Relaxed point defects in MgIr2O4 (Fd-3m)

Each is one defect in a periodic cell, named by the atoms that it adds and removes. Nearby atoms may have rearranged, and its site needn't be the most stable one. Unless it was free, the lattice is the bulk crystal's, which may come from another functional.

Mg in place of one O atom (Ir24Mg13O47, charge +1, atomic moments summing to 1 μB), loosely relaxed in r2SCAN:
84
Lattice="-8.6639 -4.332 4.332 -4.332 4.332 8.6639 -4.332 8.6639 -4.332" pbc="T T T"
O -6.4 6.618 -2.058
Ir -4.316 6.552 -2.131
Ir -6.47 8.695 -2.141
O -4.395 6.623 -0.078
O -6.39 8.624 -0.081
Ir -2.152 2.183 0.027
O -10.83 4.372 0.044
Ir -8.662 4.38 0.044
Ir -6.486 6.542 0.044
O -4.21 2.088 0.103
Mg -12.872 4.463 0.14
O -6.602 4.466 0.122
O -8.558 6.455 0.118
Mg -7.554 1.106 1.084
Mg -7.561 9.773 1.105
Mg -11.337 5.899 1.686
O -4.199 0.093 2.077
O -10.903 2.123 2.112
O -2.239 2.103 2.105
O -8.584 4.484 2.121
O -6.442 6.434 2.106
Ir -10.821 0.035 2.196
Ir -4.323 2.179 2.185
O -6.402 2.278 2.238
O -12.972 4.374 2.184
Ir -6.504 4.375 2.205
Ir -8.805 6.57 2.189
Ir -10.817 8.536 2.207
O -8.736 -0.088 2.262
O -4.419 4.253 2.338
O -8.76 8.644 2.295
Mg -5.39 -1.077 3.265
Mg -9.735 3.283 3.281
Mg -5.384 7.613 3.269
Ir -10.827 6.576 4.218
O -8.678 -2.168 4.341
O -10.756 -0.087 4.281
Ir -6.529 2.123 4.303
O -4.444 2.248 4.272
O -6.441 4.221 4.285
O -8.736 6.71 4.28
O -10.721 8.646 4.261
Ir -8.663 -0.033 4.355
O -6.585 0.037 4.432
O -8.613 2.025 4.405
Ir -4.355 4.333 4.396
Ir -12.972 4.381 4.353
O -10.894 4.488 4.431
Ir -8.648 8.751 4.367
O -6.563 8.824 4.445
O -8.63 10.972 4.386
O -12.899 6.457 4.457
Mg -7.598 5.462 5.417
Mg -11.934 1.107 5.462
Mg -11.914 9.777 5.456
O -6.699 1.929 6.318
O -8.591 0.039 6.434
O -12.894 4.467 6.413
Ir -8.714 2.125 6.489
Ir -10.812 4.374 6.511
Ir -12.972 6.542 6.528
Ir -15.157 8.695 6.546
O -8.571 8.825 6.452
O -10.78 2.279 6.614
O -8.731 4.223 6.575
O -4.301 4.381 6.597
O -10.908 6.435 6.559
O -15.074 6.617 6.615
O -6.409 6.61 6.608
O -13.096 8.625 6.625
Mg -5.64 3.05 7.372
Mg -9.755 -1.077 7.626
Mg -9.748 7.612 7.63
O -8.745 2.249 8.573
O -10.68 4.255 8.596
O -13.092 6.622 8.62
Ir -10.832 2.182 8.693
Ir -8.621 4.333 8.661
O -6.424 4.382 8.715
Ir -15.145 6.552 8.7
O -10.94 0.096 8.818
O -12.912 2.088 8.809
O -10.911 2.102 10.778
Ir -12.989 2.183 10.866

Mg in place of one O atom (Ir24Mg13O47, charge -1, atomic moments summing to 1 μB), loosely relaxed in r2SCAN:
84
Lattice="-8.6639 -4.332 4.332 -4.332 4.332 8.6639 -4.332 8.6639 -4.332" pbc="T T T"
Ir -4.314 6.551 -2.169
O -6.395 6.61 -2.095
O -10.585 4.119 -0.252
O -4.411 6.578 -0.083
O -6.393 8.617 -0.079
Ir -8.592 4.299 -0.045
O -8.558 6.353 0.025
Ir -6.499 6.531 0.049
O -4.236 2.081 0.103
Ir -2.167 2.178 0.06
O -6.525 4.456 0.117
Mg -12.272 4.606 0.454
Mg -7.574 9.789 1.046
Mg -7.553 1.11 1.093
Ir -9.797 6.215 1.928
O -10.886 2.1 2.02
O -8.577 4.315 2.018
O -4.272 0.111 2.112
O -6.368 6.416 2.067
Ir -10.661 8.624 2.098
Ir -10.794 0.028 2.211
Ir -2.195 0.018 2.197
O -2.27 2.108 2.151
Ir -4.37 2.197 2.183
Ir -6.529 4.401 2.2
Mg -12.251 6.533 2.165
O -8.714 -0.06 2.299
O -6.444 2.275 2.259
O -4.438 4.278 2.299
O -13.107 4.367 2.254
O -8.679 8.931 2.344
Mg -9.772 3.311 3.207
Mg -5.403 7.578 3.245
Mg -5.418 -1.126 3.331
O -12.868 6.437 4.197
O -10.62 8.53 4.212
O -10.735 -0.074 4.314
Ir -6.54 2.208 4.336
O -4.455 2.32 4.251
Ir -12.969 4.318 4.345
O -6.462 4.29 4.288
Ir -10.656 6.414 4.326
Ir -8.537 8.617 4.325
O -8.719 -2.18 4.432
Ir -8.637 -0.007 4.357
O -6.569 0.151 4.376
O -8.616 2.045 4.426
Ir -4.389 4.395 4.365
O -8.488 11.307 4.442
O -10.892 4.357 4.5
O -6.492 8.724 4.483
O -8.732 6.687 4.782
Mg -11.957 1.099 5.448
Mg -11.809 9.728 5.361
Mg -7.54 5.396 5.542
O -6.665 2.2 6.401
O -12.88 4.428 6.409
Ir -12.936 6.497 6.423
O -8.525 8.826 6.436
O -8.549 -0.124 6.468
Ir -8.689 2.104 6.513
Ir -10.814 4.326 6.55
O -4.219 4.451 6.467
O -15.019 6.59 6.489
O -13.018 8.579 6.502
O -10.784 2.228 6.611
O -8.738 4.149 6.622
O -10.905 6.4 6.594
O -6.353 6.606 6.67
Mg -5.489 3.233 7.49
Mg -9.694 7.598 7.566
Mg -9.928 -0.988 7.687
O -13.031 6.496 8.472
O -8.748 2.23 8.593
O -10.717 4.268 8.635
Ir -15.102 6.456 8.595
O -11.008 0.174 8.725
Ir -10.842 2.209 8.693
Ir -8.652 4.324 8.694
O -6.57 4.426 8.758
O -12.914 2.146 8.853
Ir -10.773 -0.001 10.763
O -10.885 2.085 10.762
Ir -12.957 2.197 10.903

Mg in place of one O atom (Ir24Mg13O47, charge -3, atomic moments summing to 0.9 μB), loosely relaxed in r2SCAN:
84
Lattice="-8.6639 -4.332 4.332 -4.332 4.332 8.6639 -4.332 8.6639 -4.332" pbc="T T T"
Ir -4.29 6.591 -2.172
O -6.379 6.617 -2.106
O -10.489 4.103 -0.31
Ir -8.51 4.252 -0.115
O -4.392 6.586 -0.071
O -6.42 8.612 -0.071
O -8.527 6.29 -0.014
Ir -6.481 6.515 0.033
O -4.244 2.067 0.105
Ir -2.17 2.174 0.061
O -6.434 4.439 0.09
Mg -12.032 4.69 0.609
Mg -7.595 9.796 1.036
Mg -7.559 1.1 1.089
O -8.558 4.306 1.93
Ir -9.853 6.186 1.922
O -10.862 2.112 2.009
O -6.345 6.401 2.051
Ir -10.697 8.638 2.108
Ir -10.796 0.03 2.198
Ir -2.203 0.025 2.203
O -4.297 0.094 2.152
O -2.295 2.109 2.15
Ir -4.385 2.188 2.184
Ir -6.522 4.389 2.174
Mg -12.264 6.583 2.197
O -8.71 -0.059 2.294
O -6.458 2.26 2.251
O -4.43 4.27 2.286
O -13.129 4.406 2.287
O -8.717 8.926 2.277
Mg -9.786 3.412 3.17
Mg -5.433 7.571 3.261
Mg -5.445 -1.165 3.421
O -4.469 2.329 4.244
O -12.944 6.456 4.173
O -10.637 8.519 4.217
O -10.751 -0.075 4.312
Ir -6.556 2.231 4.333
O -6.472 4.309 4.267
Ir -8.545 8.622 4.272
O -8.727 -2.174 4.428
Ir -8.655 0.01 4.353
O -6.593 0.177 4.381
O -8.636 2.087 4.42
Ir -12.987 4.325 4.359
Ir -4.402 4.402 4.357
Ir -10.695 6.413 4.359
O -10.92 4.346 4.533
O -6.495 8.722 4.478
O -8.426 11.476 4.491
O -8.794 6.557 4.918
Mg -11.779 9.72 5.342
Mg -11.961 1.09 5.436
Mg -7.536 5.347 5.582
O -6.658 2.323 6.394
O -12.893 4.394 6.436
O -4.207 4.458 6.438
Ir -12.943 6.465 6.405
O -13.004 8.546 6.422
O -8.519 8.864 6.436
O -8.608 -0.11 6.469
Ir -8.688 2.112 6.518
O -15.024 6.584 6.458
O -10.786 2.186 6.615
Ir -10.824 4.295 6.575
O -8.752 4.139 6.662
O -10.926 6.349 6.669
O -6.346 6.602 6.672
Mg -5.442 3.275 7.537
Mg -9.649 7.575 7.5
Mg -9.961 -0.987 7.673
O -13.009 6.443 8.444
O -8.746 2.216 8.603
Ir -15.084 6.456 8.577
O -11.032 0.171 8.699
Ir -10.842 2.198 8.698
O -10.722 4.248 8.665
Ir -8.66 4.311 8.719
O -6.591 4.43 8.774
O -12.915 2.152 8.854
Ir -10.761 -0.008 10.732
O -10.875 2.084 10.768
Ir -12.949 2.194 10.912

Mg in place of one Ir atom (Ir23Mg13O48, charge -1), loosely relaxed in r2SCAN:
84
Lattice="-8.6639 -4.332 4.332 -4.332 4.332 8.6639 -4.332 8.6639 -4.332" pbc="T T T"
Ir -4.353 6.47 -2.203
Ir -6.494 8.662 -2.169
O -6.433 6.584 -2.083
O -10.762 4.24 -0.082
O -4.413 6.577 -0.102
O -6.397 8.579 -0.089
Ir -2.164 2.165 -0.003
Ir -8.678 4.333 0.018
Ir -6.497 6.498 0.001
O -4.247 2.081 0.086
O -6.595 4.416 0.088
O -8.58 6.418 0.1
Mg -7.601 1.08 1.078
Mg -11.899 5.42 1.095
Mg -7.591 9.728 1.085
O -4.248 0.085 2.09
O -10.933 2.063 2.061
O -2.244 2.089 2.086
O -8.58 4.423 2.101
O -6.558 6.411 2.083
O -8.758 -0.083 2.248
O -6.417 2.243 2.247
Ir -4.33 2.166 2.165
O -13.075 4.241 2.232
O -4.412 4.248 2.242
Ir -6.498 4.333 2.167
Ir -8.637 6.526 2.2
O -8.723 8.6 2.234
Ir -10.798 8.686 2.196
O -10.722 6.602 2.271
Mg -9.757 3.244 3.238
Mg -5.409 -1.08 3.27
Mg -5.415 7.601 3.261
O -10.747 -0.084 4.236
O -4.414 2.251 4.246
O -6.403 4.246 4.248
O -8.743 -2.083 4.251
Ir -8.662 0.001 4.332
Ir -6.496 2.166 4.336
Ir -12.977 4.331 4.315
Ir -4.325 4.332 4.328
O -8.719 6.575 4.273
O -10.756 8.601 4.271
Mg -8.663 8.663 4.333
O -6.577 0.084 4.428
O -8.581 2.084 4.413
O -10.894 4.425 4.414
O -12.892 6.417 4.413
Ir -10.793 6.528 4.356
O -6.566 8.728 4.392
O -8.604 10.755 4.389
Mg -11.916 1.08 5.393
Mg -7.597 5.417 5.397
Mg -11.908 9.728 5.403
O -8.566 0.084 6.417
O -6.579 2.101 6.414
O -12.905 4.416 6.399
O -4.247 4.419 6.405
O -10.91 6.411 6.435
O -8.601 8.728 6.427
Ir -8.658 2.166 6.498
Ir -10.827 4.333 6.497
Ir -12.993 6.498 6.496
Ir -6.525 8.642 6.467
Ir -15.162 8.663 6.498
O -10.747 2.243 6.577
O -8.745 4.246 6.591
O -15.076 6.584 6.561
O -6.413 6.563 6.582
O -13.083 8.579 6.598
Mg -9.723 -1.08 7.585
Mg -5.394 3.248 7.598
Mg -9.733 7.601 7.579
O -8.748 2.252 8.58
O -10.753 4.247 8.582
Ir -15.194 6.469 8.64
O -13.095 6.578 8.58
O -10.903 0.084 8.745
O -12.908 2.081 8.748
Ir -10.828 2.166 8.663
Ir -8.666 4.333 8.668
O -6.589 4.418 8.747
O -10.909 2.089 10.75
Ir -12.999 2.167 10.83

Ir in place of one O atom (Ir25Mg12O47, charge +1, atomic moments summing to 1.9 μB), loosely relaxed in r2SCAN:
84
Lattice="-8.6639 -4.332 4.332 -4.332 4.332 8.6639 -4.332 8.6639 -4.332" pbc="T T T"
Ir -4.367 6.471 -2.16
O -6.453 6.574 -2.061
Ir -6.528 8.659 -2.137
O -10.734 4.185 -0.125
O -4.401 6.58 -0.087
O -6.418 8.575 -0.066
Ir -2.191 2.194 0.01
Ir -8.654 4.325 0.012
Ir -6.472 6.498 0.016
O -4.258 2.087 0.13
O -6.577 4.428 0.11
O -8.53 6.409 0.079
Mg -12.413 4.942 0.601
Mg -7.576 1.099 1.102
Mg -7.589 9.755 1.075
O -4.275 0.1 2.109
O -10.951 2.088 2.066
O -2.255 2.081 2.098
O -8.521 4.408 2.092
Ir -10.932 6.396 2.084
O -6.421 6.422 2.095
O -8.778 -0.064 2.239
Ir -4.337 2.178 2.197
Ir -6.458 4.344 2.183
Ir -8.583 6.484 2.154
O -8.789 8.571 2.219
O -6.417 2.267 2.255
O -13.14 4.188 2.282
O -4.386 4.259 2.292
Mg -9.78 3.273 3.237
Mg -5.432 -1.077 3.272
Mg -5.377 7.598 3.29
O -8.807 -2.035 4.209
O -10.777 -0.063 4.24
O -8.778 6.573 4.24
O -10.797 8.571 4.227
Ir -8.699 0.043 4.317
Ir -6.526 2.216 4.324
O -4.441 2.267 4.278
O -6.402 4.288 4.265
Ir -8.708 8.649 4.307
O -6.617 0.156 4.393
O -8.611 2.122 4.405
Ir -13.005 4.324 4.362
Ir -4.323 4.347 4.359
Ir -10.864 6.484 4.433
O -6.633 8.72 4.413
O -8.617 10.757 4.4
O -10.924 4.409 4.495
O -12.938 6.409 4.487
Mg -11.914 1.1 5.441
Mg -7.583 5.426 5.435
Mg -11.941 9.755 5.426
O -8.623 0.155 6.399
O -6.633 2.222 6.383
O -12.908 4.428 6.439
O -8.605 8.721 6.383
Ir -6.548 0.081 6.468
Ir -8.691 2.215 6.49
O -4.247 4.43 6.483
Ir -13.001 6.496 6.544
Ir -6.528 8.667 6.49
O -10.76 2.268 6.6
Ir -10.835 4.346 6.558
O -8.753 4.288 6.615
O -10.921 6.423 6.596
O -15.077 6.575 6.564
O -6.426 6.6 6.59
O -13.081 8.574 6.598
Mg -5.481 3.226 7.536
Mg -9.745 -1.078 7.584
Mg -9.727 7.6 7.64
O -8.737 2.267 8.574
O -10.725 4.258 8.629
Ir -15.178 6.468 8.65
O -13.104 6.58 8.616
O -10.908 0.098 8.741
Ir -10.818 2.176 8.68
Ir -8.656 4.347 8.695
O -12.885 2.087 8.759
O -6.533 4.431 8.769
Ir -10.82 -0.002 10.82
O -10.917 2.082 10.762
Ir -13.006 2.192 10.825

Ir in place of one O atom (Ir25Mg12O47, charge +3), loosely relaxed in r2SCAN:
84
Lattice="-8.6639 -4.332 4.332 -4.332 4.332 8.6639 -4.332 8.6639 -4.332" pbc="T T T"
Ir -4.382 6.459 -2.172
O -6.47 6.586 -2.037
O -10.726 4.173 -0.155
O -4.425 6.579 -0.096
O -6.432 8.579 -0.064
Ir -2.201 2.19 0.009
Ir -8.65 4.315 0
Ir -6.487 6.505 0.025
O -6.579 4.442 0.13
O -8.542 6.398 0.088
O -4.265 2.095 0.151
Mg -12.381 4.956 0.624
Mg -7.578 1.1 1.101
Mg -7.595 9.762 1.079
O -10.973 2.078 2.028
O -4.293 0.135 2.114
O -2.275 2.087 2.096
O -8.535 4.392 2.081
O -6.38 6.416 2.095
O -8.787 -0.069 2.227
Ir -2.216 0.003 2.202
Ir -4.349 2.197 2.207
Ir -6.472 4.349 2.196
Ir -10.875 6.437 2.153
Ir -8.546 6.464 2.154
O -8.8 8.547 2.223
O -6.441 2.278 2.279
O -13.168 4.175 2.281
O -4.412 4.286 2.302
Mg -9.792 3.237 3.231
Mg -5.44 -1.068 3.265
Mg -5.36 7.61 3.291
O -8.819 -2.045 4.195
O -10.79 -0.069 4.226
O -8.8 6.561 4.239
O -10.798 8.55 4.228
Ir -8.712 0.037 4.305
Ir -6.527 2.212 4.339
O -4.454 2.283 4.294
O -6.403 4.278 4.278
Ir -8.71 8.637 4.309
O -6.631 0.15 4.403
O -8.611 2.107 4.414
Ir -13.019 4.314 4.362
Ir -4.325 4.36 4.362
O -6.645 8.711 4.399
O -8.604 10.728 4.391
O -10.94 4.392 4.497
O -12.946 6.393 4.472
Ir -10.879 6.469 4.484
Mg -11.92 1.098 5.43
Mg -7.579 5.423 5.447
Mg -11.934 9.764 5.426
O -8.624 0.145 6.386
O -6.622 2.244 6.395
O -12.886 4.437 6.432
O -8.613 8.712 6.37
Ir -6.557 0.104 6.469
Ir -8.677 2.205 6.496
O -4.225 4.431 6.476
Ir -12.981 6.502 6.526
O -15.04 6.589 6.529
Ir -6.536 8.66 6.477
O -10.737 2.257 6.58
Ir -10.819 4.333 6.559
O -8.736 4.267 6.629
O -6.421 6.595 6.594
O -13.067 8.574 6.589
O -10.91 6.397 6.655
Mg -5.458 3.245 7.548
Mg -9.765 -1.071 7.575
Mg -9.721 7.613 7.66
O -8.724 2.28 8.572
O -10.7 4.274 8.624
Ir -15.173 6.457 8.623
O -13.092 6.58 8.583
O -10.914 0.127 8.721
O -12.867 2.097 8.746
Ir -10.81 2.19 8.67
Ir -8.646 4.357 8.701
O -6.523 4.436 8.783
O -10.916 2.091 10.745
Ir -10.806 0.005 10.797
Ir -13.005 2.189 10.813

Ir in place of one O atom (Ir25Mg12O47, charge -1), loosely relaxed in r2SCAN:
84
Lattice="-8.6639 -4.332 4.332 -4.332 4.332 8.6639 -4.332 8.6639 -4.332" pbc="T T T"
Ir -4.369 6.459 -2.174
O -6.459 6.563 -2.092
Ir -6.539 8.646 -2.141
O -10.744 4.162 -0.149
O -4.372 6.57 -0.103
O -6.423 8.563 -0.072
Ir -2.202 2.189 0.006
Ir -8.655 4.321 0.012
Ir -6.451 6.481 -0.004
O -4.269 2.08 0.137
O -6.571 4.414 0.088
O -8.504 6.404 0.062
Mg -12.34 5.022 0.677
Mg -7.579 1.1 1.105
Mg -7.607 9.73 1.078
O -4.293 0.079 2.124
O -10.946 2.09 2.07
O -2.242 2.077 2.101
O -8.49 4.401 2.086
Ir -10.917 6.44 2.102
O -6.322 6.388 2.052
O -8.775 -0.066 2.231
O -6.409 2.244 2.24
Ir -4.333 2.158 2.201
Ir -6.432 4.337 2.158
Ir -8.544 6.488 2.156
O -8.78 8.586 2.232
O -13.165 4.162 2.272
O -4.354 4.235 2.274
Mg -9.788 3.325 3.228
Mg -5.446 -1.085 3.32
Mg -5.386 7.578 3.281
O -8.833 -2.025 4.183
O -10.785 -0.067 4.241
O -6.388 4.325 4.243
O -10.784 8.585 4.235
Ir -8.702 0.059 4.314
Ir -6.534 2.249 4.315
O -4.443 2.262 4.278
Ir -4.314 4.343 4.342
O -8.765 6.576 4.252
Ir -8.701 8.646 4.315
O -6.626 0.196 4.382
O -8.623 2.151 4.393
Ir -13.004 4.319 4.363
O -6.616 8.703 4.417
O -8.627 10.757 4.389
O -10.93 4.399 4.528
O -12.955 6.403 4.514
Ir -10.86 6.486 4.469
Mg -11.912 1.098 5.437
Mg -7.598 5.428 5.42
Mg -11.938 9.729 5.408
O -8.634 0.194 6.39
O -6.66 2.36 6.355
O -12.928 4.414 6.446
O -8.6 8.703 6.401
Ir -6.543 0.147 6.472
Ir -8.701 2.248 6.482
O -4.249 4.433 6.451
Ir -15.158 8.645 6.477
Ir -6.526 8.664 6.491
O -10.776 2.243 6.606
Ir -10.859 4.336 6.585
O -8.773 4.324 6.629
Ir -13.02 6.481 6.566
O -15.108 6.563 6.558
O -6.433 6.595 6.583
O -13.089 8.563 6.593
O -10.964 6.387 6.696
Mg -5.469 3.251 7.548
Mg -9.697 -1.084 7.572
Mg -9.736 7.578 7.631
O -8.738 2.262 8.573
Ir -15.19 6.46 8.647
O -13.119 6.571 8.644
O -10.894 0.08 8.723
O -12.879 2.08 8.747
Ir -10.815 2.158 8.682
O -10.743 4.235 8.663
Ir -8.675 4.343 8.704
O -6.565 4.432 8.768
O -10.916 2.076 10.773
Ir -13.011 2.189 10.814

Ir in place of one O atom (Ir25Mg12O47, charge -3, atomic moments summing to 1.4 μB), loosely relaxed in r2SCAN:
84
Lattice="-8.6639 -4.332 4.332 -4.332 4.332 8.6639 -4.332 8.6639 -4.332" pbc="T T T"
Ir -4.365 6.438 -2.166
O -6.463 6.548 -2.094
Ir -6.506 8.641 -2.138
O -10.732 4.181 -0.165
O -4.381 6.538 -0.091
O -6.417 8.562 -0.064
Ir -2.153 2.187 0.002
Ir -8.654 4.334 0.012
Ir -6.464 6.483 0.007
O -4.228 2.083 0.129
O -6.552 4.414 0.086
O -8.521 6.414 0.069
Mg -12.425 4.954 0.624
Mg -7.571 1.101 1.1
Mg -7.591 9.729 1.081
O -6.251 6.383 2.05
O -4.277 0.049 2.148
O -10.943 2.085 2.078
O -2.243 2.061 2.088
O -8.498 4.428 2.079
Ir -11.211 6.458 2.127
Ir -8.679 6.496 2.145
O -8.758 -0.063 2.198
Ir -4.318 2.144 2.191
O -6.409 2.237 2.224
O -4.352 4.214 2.213
Ir -6.434 4.347 2.156
O -8.769 8.603 2.225
O -13.117 4.134 2.316
Mg -9.801 3.383 3.193
Mg -5.454 -1.11 3.339
Mg -5.377 7.559 3.289
O -8.767 -1.999 4.146
O -10.76 -0.06 4.238
O -6.349 4.345 4.244
O -8.759 6.539 4.246
O -10.757 8.573 4.223
Ir -8.674 0.094 4.285
O -4.419 2.241 4.266
Ir -6.51 2.274 4.303
Ir -4.262 4.327 4.301
Ir -8.679 8.629 4.304
O -6.599 0.227 4.35
O -8.605 2.236 4.37
Ir -12.991 4.298 4.395
O -6.59 8.698 4.416
O -8.617 10.753 4.387
Ir -10.828 6.461 4.474
O -10.921 4.379 4.559
O -12.916 6.369 4.577
Mg -11.9 1.094 5.437
Mg -7.578 5.437 5.405
Mg -11.914 9.714 5.387
O -8.59 0.267 6.346
O -6.619 2.397 6.349
Ir -6.503 0.148 6.44
O -4.213 4.426 6.405
O -8.583 8.661 6.399
Ir -8.666 2.291 6.465
O -12.911 4.407 6.497
Ir -15.127 8.638 6.45
Ir -6.507 8.66 6.488
O -10.746 2.244 6.581
Ir -10.84 4.334 6.606
O -8.75 4.375 6.636
Ir -12.996 6.473 6.602
O -15.089 6.554 6.561
O -6.398 6.589 6.567
O -13.057 8.561 6.583
O -10.935 6.389 6.727
Mg -9.506 -1.186 7.461
Mg -5.416 3.263 7.54
Mg -9.707 7.579 7.645
O -8.698 2.26 8.563
O -10.811 0.039 8.661
O -12.837 2.06 8.701
Ir -10.774 2.135 8.658
O -10.746 4.224 8.682
Ir -8.647 4.34 8.711
Ir -15.186 6.47 8.655
O -13.11 6.584 8.688
O -6.532 4.426 8.768
O -10.883 2.066 10.741
Ir -12.975 2.189 10.782

Ir in place of one O atom (Ir25Mg12O47, charge +2, atomic moments summing to 1 μB), loosely relaxed in r2SCAN:
84
Lattice="-8.6639 -4.332 4.332 -4.332 4.332 8.6639 -4.332 8.6639 -4.332" pbc="T T T"
Ir -4.375 6.47 -2.157
Ir -6.535 8.661 -2.128
O -6.463 6.579 -2.042
O -10.728 4.185 -0.136
O -4.417 6.582 -0.08
O -6.424 8.579 -0.06
Ir -2.196 2.191 0.01
Ir -8.651 4.323 0.005
Ir -6.482 6.503 0.028
O -4.264 2.087 0.139
O -6.576 4.436 0.117
O -8.538 6.401 0.073
Mg -12.412 4.94 0.603
Mg -7.576 1.099 1.103
Mg -7.59 9.761 1.08
O -4.284 0.109 2.111
O -10.963 2.085 2.054
O -2.257 2.079 2.096
O -8.52 4.406 2.086
Ir -10.92 6.397 2.098
O -6.404 6.414 2.104
Ir -8.575 6.484 2.146
O -8.782 -0.07 2.233
Ir -4.337 2.182 2.201
Ir -6.456 4.342 2.189
O -8.791 8.567 2.217
O -6.416 2.266 2.261
O -13.153 4.187 2.288
O -4.385 4.263 2.299
Mg -9.782 3.264 3.235
Mg -5.441 -1.074 3.269
Mg -5.37 7.605 3.293
O -8.818 -2.036 4.198
O -10.784 -0.068 4.235
O -8.788 6.58 4.229
O -10.799 8.567 4.225
Ir -8.705 0.04 4.311
Ir -6.523 2.211 4.328
O -4.442 2.271 4.282
O -6.396 4.282 4.27
Ir -8.711 8.653 4.305
O -6.624 0.152 4.393
O -8.608 2.117 4.408
Ir -13.011 4.322 4.364
Ir -4.32 4.349 4.362
Ir -10.872 6.484 4.442
O -6.638 8.722 4.408
O -8.609 10.757 4.407
O -10.931 4.406 4.497
O -12.945 6.402 4.479
Mg -11.913 1.1 5.44
Mg -7.584 5.424 5.433
Mg -11.937 9.761 5.425
O -8.623 0.152 6.392
O -6.63 2.22 6.386
O -12.9 4.435 6.44
O -8.609 8.724 6.378
Ir -6.552 0.079 6.464
Ir -8.688 2.211 6.493
O -4.237 4.428 6.487
Ir -12.987 6.502 6.535
Ir -6.533 8.664 6.484
O -10.755 2.266 6.601
Ir -10.828 4.343 6.559
O -8.747 4.281 6.621
O -10.912 6.414 6.613
O -15.058 6.579 6.555
O -6.425 6.595 6.591
O -13.076 8.578 6.593
Mg -5.478 3.227 7.539
Mg -9.748 -1.074 7.575
Mg -9.723 7.607 7.646
O -8.734 2.271 8.574
O -10.717 4.262 8.631
Ir -15.174 6.468 8.641
O -13.097 6.581 8.6
O -10.906 0.108 8.732
Ir -10.815 2.181 8.68
Ir -8.654 4.349 8.698
O -12.877 2.086 8.752
O -6.529 4.429 8.779
Ir -10.813 -0.001 10.812
O -10.92 2.08 10.759
Ir -13.006 2.189 10.82

Ir in place of one O atom (Ir25Mg12O47, charge -2, atomic moments summing to 0.7 μB), loosely relaxed in r2SCAN:
84
Lattice="-8.6639 -4.332 4.332 -4.332 4.332 8.6639 -4.332 8.6639 -4.332" pbc="T T T"
Ir -4.349 6.453 -2.182
O -6.441 6.559 -2.1
Ir -6.525 8.643 -2.145
O -10.707 4.156 -0.155
O -4.354 6.566 -0.109
O -6.413 8.564 -0.075
Ir -2.186 2.183 0.004
Ir -8.628 4.318 0.003
Ir -6.435 6.482 -0.009
O -4.261 2.078 0.132
O -6.526 4.416 0.08
O -8.486 6.403 0.059
Mg -12.36 4.974 0.633
Mg -7.572 1.097 1.105
Mg -7.595 9.728 1.074
Ir -10.957 6.43 2.036
O -6.311 6.388 2.045
O -4.288 0.071 2.134
O -10.924 2.085 2.068
O -2.229 2.073 2.098
Ir -6.413 4.338 2.148
O -8.472 4.398 2.075
O -8.756 -0.07 2.23
O -6.399 2.242 2.235
Ir -4.318 2.153 2.194
O -4.336 4.229 2.229
Ir -8.553 6.482 2.156
O -8.757 8.581 2.231
O -13.147 4.156 2.285
Mg -9.774 3.347 3.219
Mg -5.44 -1.096 3.336
Mg -5.371 7.57 3.278
O -8.814 -2.018 4.179
O -10.763 -0.07 4.237
O -6.361 4.335 4.234
O -8.747 6.535 4.246
O -10.762 8.581 4.236
Ir -8.678 0.073 4.314
Ir -6.513 2.261 4.314
O -4.42 2.257 4.27
Ir -4.286 4.341 4.321
Ir -8.678 8.63 4.315
O -6.602 0.209 4.386
O -8.599 2.205 4.394
Ir -12.99 4.318 4.365
Ir -10.836 6.482 4.438
O -6.591 8.687 4.415
O -8.608 10.741 4.384
O -10.917 4.399 4.521
O -12.934 6.403 4.507
Mg -11.888 1.097 5.42
Mg -7.578 5.415 5.415
Mg -11.919 9.728 5.398
O -8.607 0.209 6.39
O -6.635 2.383 6.358
O -4.225 4.43 6.415
O -8.577 8.687 6.401
Ir -6.514 0.144 6.479
Ir -8.679 2.261 6.48
O -12.913 4.416 6.466
Ir -15.138 8.643 6.468
Ir -6.504 8.658 6.488
O -10.758 2.242 6.594
Ir -10.845 4.337 6.58
O -8.759 4.335 6.632
Ir -13.002 6.482 6.558
O -15.093 6.559 6.552
O -6.413 6.587 6.579
O -13.068 8.564 6.58
O -10.948 6.388 6.681
Mg -9.657 -1.097 7.553
Mg -5.433 3.273 7.559
Mg -9.715 7.57 7.621
O -8.723 2.257 8.573
Ir -15.174 6.453 8.644
O -13.1 6.566 8.638
O -10.858 0.071 8.705
O -12.861 2.078 8.732
Ir -10.8 2.152 8.674
O -10.764 4.229 8.657
Ir -8.673 4.341 8.706
O -6.578 4.43 8.768
O -10.895 2.073 10.764
Ir -12.989 2.183 10.807
